Relaxed structures: Ta2MoS5Se

Sheets with different numbers of (001) layers were taken from layered Ta2MoS5Se, stacked as in the bulk. Indices refer to the conventional cell of the ordered crystal (Cm). Each sheet stands free in vacuum, and its atoms and in-plane lattice relaxed.

A sheet of Ta2MoS5Se (Cm), 1 layer, relaxed in r2SCAN+D3(BJ):
9
Lattice="5.7195 -0.001 0 -2.8497 4.959 0 0 0 16.3108" pbc="T T F"
S 2.368 0.84 6.524
S -0.452 2.472 6.524
S 2.369 4.092 6.574
Ta 4.284 0.834 8.066
Mo 1.415 2.445 8.078
Ta -1.411 4.13 8.066
S 2.369 0.834 9.609
S -0.457 2.469 9.609
Se 2.368 4.092 9.785

A sheet of Ta2MoS5Se (Cm), 1 layer, relaxed in rVV10:
9
Lattice="5.7858 -0.0006 0 -2.8824 5.0167 0 0 0 16.3108" pbc="T T F"
S 2.396 0.849 6.498
S -0.457 2.5 6.498
S 2.398 4.142 6.552
Ta 4.332 0.844 8.064
Mo 1.432 2.475 8.077
Ta -1.426 4.177 8.064
S 2.397 0.842 9.631
S -0.463 2.498 9.631
Se 2.397 4.141 9.82

A sheet of Ta2MoS5Se (Cm), 2 layers, relaxed in r2SCAN+D3(BJ):
18
Lattice="5.7137 -0.0013 0 -2.847 4.9539 0 0 0 22.4861" pbc="T T F"
S 2.363 0.835 6.536
S -0.453 2.464 6.536
S 2.363 4.082 6.585
Ta 4.276 0.829 8.08
Mo 1.41 2.436 8.097
Ta -1.411 4.121 8.08
S 2.364 0.827 9.626
S -0.461 2.462 9.626
Se 2.363 4.082 9.79
S 4.306 0.826 12.688
S 1.414 2.443 12.735
S -1.429 4.145 12.688
Mo 0.461 0.797 14.232
Ta 3.352 2.481 14.228
Ta 0.482 4.143 14.228
S 4.307 0.821 15.774
S -1.433 4.143 15.774
Se 1.413 2.441 15.947

A sheet of Ta2MoS5Se (Cm), 2 layers, relaxed in rVV10:
18
Lattice="5.7841 -0.0004 0 -2.8813 5.0154 0 0 0 22.4861" pbc="T T F"
S 2.391 0.843 6.491
S -0.459 2.493 6.491
S 2.393 4.134 6.542
Ta 4.326 0.838 8.057
Mo 1.427 2.466 8.076
Ta -1.428 4.169 8.057
S 2.393 0.834 9.628
S -0.468 2.49 9.628
Se 2.392 4.133 9.804
S 4.36 0.839 12.682
S 1.434 2.478 12.732
S -1.444 4.198 12.682
Ta 3.396 2.513 14.247
Ta 0.488 4.196 14.247
Mo 0.468 0.809 14.251
S 4.36 0.834 15.817
S -1.449 4.196 15.817
Se 1.432 2.475 16.002
